Relaxed structures: Fddd Sc2Te3(001) on Pmn21 Ag3PS4(100)

3 cells of Sc2Te3(001) on 3 of Ag3PS4(100), with [110] along [010]; the film is strained by −3.8% and −4.2% in the plane and +2.4% along its normal. The learned potential PET-MAD placed the film on the substrate, for up to three pairs of terminations. DFT then relaxed up to 6 Å on each side of the interface, with the rest of the substrate held and the rest of the film rigid, and the same atoms of each slab alone.

The interface (54 Ag, 18 P, 72 S, 48 Sc and 72 Te atoms), relaxed in r2SCAN+rVV10:
264
Lattice="0 6.8547 0 -19.4661 0 0 0 0 60.48" pbc="T T F"
S -17.16 4.721 6.568
S -10.672 4.721 6.568
S -4.183 4.721 6.568
Ag -16.828 2.482 7.183
Ag -10.339 2.482 7.183
Ag -3.85 2.482 7.183
S -14.209 5.432 7.9
S -7.72 5.432 7.9
S -1.231 5.432 7.9
P -16.23 5.496 8.191
P -9.741 5.496 8.191
P -3.252 5.496 8.191
S -17.081 0.536 8.449
S -10.592 0.536 8.449
S -4.103 0.536 8.449
Ag -13.18 0.552 8.869
Ag -6.692 0.552 8.869
Ag -0.203 0.552 8.869
Ag -15.918 2.122 10.032
Ag -9.43 2.122 10.032
Ag -2.941 2.122 10.032
S -16.779 4.559 9.973
S -10.29 4.559 9.973
S -3.801 4.559 9.973
Ag -19.328 4.883 10.141
Ag -12.839 4.883 10.141
Ag -6.35 4.883 10.141
S -13.479 2.406 10.456
S -6.99 2.406 10.456
S -0.501 2.406 10.456
P -19.299 1.339 12.11
S -17.26 1.321 12.11
P -12.811 1.339 12.11
S -10.771 1.321 12.11
P -6.322 1.339 12.11
S -4.282 1.321 12.11
Ag -16.243 5.852 12.11
Ag -9.754 5.852 12.11
Ag -3.265 5.852 12.11
S -13.677 6.331 12.11
S -7.188 6.331 12.11
S -0.699 6.331 12.11
S -13.446 2.363 13.785
S -6.957 2.363 13.785
S -0.468 2.363 13.785
Ag -19.129 4.81 13.796
Ag -12.64 4.81 13.796
Ag -6.152 4.81 13.796
Ag -15.885 2.045 14.202
Ag -9.396 2.045 14.202
Ag -2.907 2.045 14.202
S -16.69 4.492 14.213
S -10.201 4.492 14.213
S -3.712 4.492 14.213
S -16.921 0.523 15.888
S -10.432 0.523 15.888
S -3.943 0.523 15.888
Ag -12.999 1.003 15.888
Ag -6.51 1.003 15.888
Ag -0.021 1.003 15.888
P -16.055 5.516 15.888
S -14.015 5.534 15.888
P -9.566 5.516 15.888
S -7.527 5.534 15.888
P -3.078 5.516 15.888
S -1.038 5.534 15.888
Ag -15.885 2.045 17.575
Ag -9.396 2.045 17.575
Ag -2.907 2.045 17.575
S -16.69 4.492 17.563
S -10.201 4.492 17.563
S -3.712 4.492 17.563
S -13.446 2.363 17.992
S -6.957 2.363 17.992
S -0.468 2.363 17.992
Ag -19.129 4.81 17.98
Ag -12.64 4.81 17.98
Ag -6.152 4.81 17.98
P -19.299 1.339 19.667
S -17.26 1.321 19.667
P -12.811 1.339 19.667
S -10.771 1.321 19.667
P -6.322 1.339 19.667
S -4.282 1.321 19.667
Ag -16.243 5.852 19.667
Ag -9.754 5.852 19.667
Ag -3.265 5.852 19.667
S -13.677 6.331 19.667
S -7.188 6.331 19.667
S -0.699 6.331 19.667
S -13.446 2.363 21.342
S -6.957 2.363 21.342
S -0.468 2.363 21.342
Ag -19.129 4.81 21.353
Ag -12.64 4.81 21.353
Ag -6.152 4.81 21.353
Ag -15.885 2.045 21.759
Ag -9.396 2.045 21.759
Ag -2.907 2.045 21.759
S -16.69 4.492 21.77
S -10.201 4.492 21.77
S -3.712 4.492 21.77
Ag -6.512 0.764 23.305
Ag -0.144 0.877 23.406
Ag -12.59 0.953 23.399
P -16.039 5.579 23.431
S -14.008 5.688 23.354
S -16.98 0.58 23.508
S -7.486 5.264 23.491
P -9.528 5.441 23.456
P -3.075 5.4 23.504
S -1.034 5.381 23.512
S -10.117 0.571 23.633
S -3.876 0.482 23.658
Ag -15.697 2.188 24.843
Ag -2.435 2.156 24.826
S -10.489 4.437 24.964
S -13.274 2.741 25.053
S -3.772 4.336 25.129
S -16.562 4.643 25.205
S -0.022 2.446 25.469
Ag -6.281 4.128 25.624
Ag -9.074 2.471 25.732
Ag -12.951 5.511 25.701
S -6.706 1.568 25.831
Ag -18.96 5.01 25.787
Ag -10.338 6.673 26.405
Ag -3.424 6.729 26.503
Ag -16.539 6.782 26.685
S -8.06 5.57 26.799
P -12.986 2.193 27.007
S -1.009 6.488 27.008
S -14.041 0.44 27.337
P -0.179 1.52 27.324
P -6.915 0.276 27.5
S -11.022 1.886 27.543
S -13.692 3.823 28.078
S -5.168 6.395 28.232
S -17.848 1.37 28.25
Ag -7.988 3.595 28.272
Ag -12.145 5.777 28.381
S -1.451 2.601 28.492
Ag -0.298 4.827 28.911
S -7.93 1.19 28.992
Sc -19.299 2.043 30.635
Te -17.565 4.377 30.551
Te -4.59 2.281 30.737
Te -11.191 6.487 30.731
Te -1.551 6.584 30.729
Sc -6.227 0.013 30.771
Te -14.53 1.802 30.762
Sc -12.922 4.097 30.839
Te -7.836 4.493 30.822
Te -17.662 0.852 32.717
Te -1.447 3.194 32.729
Sc -19.29 5.455 32.719
Sc -12.856 0.844 32.826
Sc -3.099 0.947 32.785
Te -8.005 0.979 32.824
Sc -16.095 3.125 32.75
Te -11.132 3.075 32.778
Sc -6.261 3.207 32.849
Te -14.494 5.407 32.794
Sc -9.544 5.441 32.838
Te -4.647 5.51 32.805
Te -14.517 1.945 34.918
Sc -19.296 2.019 34.863
Sc -12.828 4.259 34.904
Te -7.983 4.301 34.939
Te -17.63 4.353 34.871
Te -1.476 6.542 34.881
Te -11.157 6.598 34.912
Sc -6.302 6.638 34.895
Te -4.61 2.102 34.956
Te -7.992 0.839 37.001
Te -17.626 0.927 37
Sc -12.808 0.881 37.022
Te -1.503 3.124 37.001
Te -11.137 3.212 37
Sc -6.319 3.166 37.022
Te -14.48 5.409 37.001
Sc -19.297 5.451 37.022
Te -4.649 5.497 37
Sc -19.299 2.024 39.091
Te -14.464 2.047 39.114
Sc -9.565 2.024 39.133
Te -4.662 2 39.111
Te -17.639 4.284 39.111
Sc -12.811 4.309 39.091
Te -7.975 4.332 39.114
Sc -3.076 4.309 39.133
Sc -16.053 6.594 39.133
Te -11.15 6.569 39.111
Sc -6.322 6.594 39.091
Te -1.486 6.617 39.114
Te -7.965 0.821 41.225
Te -17.652 0.947 41.225
Sc -12.805 0.883 41.203
Te -1.477 3.106 41.225
Te -11.163 3.231 41.225
Sc -6.317 3.168 41.203
Te -14.454 5.39 41.225
Sc -19.294 5.453 41.203
Te -4.675 5.516 41.225
Sc -9.562 2.023 43.349
Te -4.723 1.964 43.33
Te -14.405 2.085 43.331
Te -17.701 4.249 43.33
Sc -3.074 4.308 43.349
Te -7.916 4.37 43.331
Te -11.212 6.534 43.33
Sc -16.051 6.593 43.349
Te -1.427 6.655 43.331
Te -17.709 0.904 45.441
Sc -12.809 0.88 45.423
Te -7.907 0.855 45.441
Te -1.419 3.14 45.441
Te -11.22 3.189 45.441
Sc -6.321 3.165 45.423
Sc -19.298 5.45 45.423
Te -14.396 5.425 45.441
Te -4.731 5.474 45.441
Sc -3.077 0.88 45.461
Sc -16.055 3.164 45.461
Sc -9.566 5.449 45.461
Sc -9.566 2.021 47.531
Sc -3.077 4.306 47.531
Sc -16.055 6.591 47.531
Te -4.75 1.98 47.555
Te -14.382 2.067 47.554
Te -17.728 4.264 47.555
Te -7.893 4.352 47.554
Te -11.239 6.549 47.555
Te -1.404 6.637 47.554
Sc -3.077 0.882 49.593
Sc -16.054 3.167 49.593
Sc -9.565 5.452 49.593
Te -17.711 0.847 49.66
Te -7.905 0.917 49.659
Te -11.223 3.132 49.66
Te -1.416 3.202 49.659
Te -4.734 5.417 49.66
Te -14.394 5.487 49.659
Te -14.315 1.944 51.61
Te -4.819 2.104 51.607
Te -7.826 4.229 51.61
Te -17.796 4.389 51.607
Te -1.337 6.514 51.61
Te -11.308 6.674 51.607
Sc -19.301 2.025 51.849
Sc -9.567 2.025 51.826
Sc -12.812 4.31 51.849
Sc -3.078 4.31 51.826
Sc -16.055 6.595 51.826
Sc -6.324 6.595 51.849
Sc -3.079 0.886 53.383
Sc -16.056 3.171 53.383
Sc -9.567 5.456 53.383
Te -17.628 0.947 53.946
Te -11.139 3.232 53.946
Te -4.65 5.517 53.946
Te -7.994 0.819 53.952
Te -1.506 3.104 53.952
Te -14.483 5.389 53.952

The strained slab of Fddd Sc2Te3(001) alone (48 Sc and 72 Te atoms), relaxed in r2SCAN+rVV10:
120
Lattice="0 6.8547 0 -19.4661 0 0 0 0 38.4" pbc="T T F"
Te -4.762 1.938 7.52
Te -14.392 2.078 7.52
Te -17.739 4.222 7.52
Te -7.904 4.363 7.52
Te -11.25 6.507 7.52
Te -1.415 6.648 7.52
Sc -19.31 2.008 8.032
Sc -12.822 4.293 8.032
Sc -6.333 6.578 8.032
Sc -3.089 0.865 9.618
Sc -16.066 3.15 9.618
Sc -9.577 5.435 9.618
Sc -12.822 0.866 9.654
Sc -6.333 3.15 9.654
Sc -19.31 5.435 9.654
Te -17.574 0.791 9.83
Te -8.068 0.939 9.83
Te -11.086 3.076 9.83
Te -1.58 3.224 9.83
Te -4.597 5.361 9.83
Te -14.557 5.509 9.83
Te -14.483 1.967 11.804
Te -4.671 2.047 11.803
Te -17.648 4.332 11.803
Te -7.994 4.252 11.804
Te -1.506 6.537 11.804
Te -11.159 6.617 11.803
Sc -19.31 2.006 11.864
Sc -12.821 4.291 11.864
Sc -6.332 6.576 11.864
Te -8.005 0.82 13.923
Te -17.639 0.908 13.923
Sc -12.821 0.862 13.944
Sc -6.332 3.147 13.944
Te -1.516 3.105 13.923
Te -11.15 3.192 13.923
Sc -19.31 5.432 13.944
Te -14.493 5.39 13.923
Te -4.662 5.477 13.923
Sc -19.312 2.005 16.014
Te -14.477 2.027 16.036
Te -4.675 1.98 16.033
Te -17.652 4.265 16.033
Sc -12.824 4.29 16.014
Te -7.988 4.312 16.036
Te -11.163 6.55 16.033
Sc -6.335 6.575 16.014
Te -1.499 6.597 16.036
Sc -9.578 2.005 16.055
Sc -3.089 4.29 16.055
Sc -16.066 6.574 16.055
Te -7.978 0.801 18.148
Te -17.665 0.927 18.147
Sc -12.818 0.864 18.125
Sc -6.33 3.149 18.125
Te -1.49 3.086 18.148
Te -11.176 3.212 18.147
Sc -19.307 5.434 18.125
Te -14.467 5.371 18.148
Te -4.688 5.497 18.147
Te -4.736 1.945 20.252
Sc -9.575 2.004 20.271
Te -14.418 2.066 20.254
Te -17.714 4.23 20.252
Sc -3.087 4.289 20.271
Te -7.929 4.351 20.254
Te -11.225 6.515 20.252
Sc -16.064 6.574 20.271
Te -1.44 6.635 20.254
Sc -12.822 0.861 22.346
Sc -6.334 3.146 22.346
Sc -19.311 5.43 22.346
Te -7.92 0.836 22.364
Te -17.722 0.885 22.363
Sc -3.09 0.86 22.383
Sc -16.068 3.145 22.383
Te -1.432 3.121 22.364
Te -11.233 3.17 22.363
Te -14.409 5.406 22.364
Sc -9.579 5.43 22.383
Te -4.744 5.455 22.363
Te -14.395 2.048 24.476
Sc -9.579 2.002 24.454
Te -4.763 1.96 24.478
Te -17.741 4.245 24.478
Te -7.906 4.333 24.476
Sc -3.09 4.287 24.454
Te -11.252 6.53 24.478
Sc -16.068 6.572 24.454
Te -1.417 6.618 24.476
Sc -3.09 0.863 26.516
Sc -16.067 3.147 26.516
Sc -9.578 5.432 26.516
Te -17.724 0.828 26.583
Te -7.918 0.898 26.581
Te -11.236 3.112 26.583
Te -1.429 3.183 26.581
Te -4.747 5.397 26.583
Te -14.407 5.468 26.581
Te -14.328 1.925 28.532
Te -4.832 2.085 28.53
Te -7.839 4.21 28.532
Te -17.809 4.37 28.53
Te -1.35 6.495 28.532
Te -11.321 6.655 28.53
Sc -9.579 2.006 28.748
Sc -3.091 4.291 28.748
Sc -16.068 6.576 28.748
Sc -19.314 2.006 28.772
Sc -12.825 4.291 28.772
Sc -6.336 6.576 28.772
Sc -3.092 0.867 30.306
Sc -16.069 3.152 30.306
Sc -9.58 5.437 30.306
Te -8.007 0.8 30.875
Te -17.64 0.928 30.868
Te -1.518 3.085 30.875
Te -11.152 3.213 30.868
Te -14.496 5.37 30.875
Te -4.663 5.498 30.868
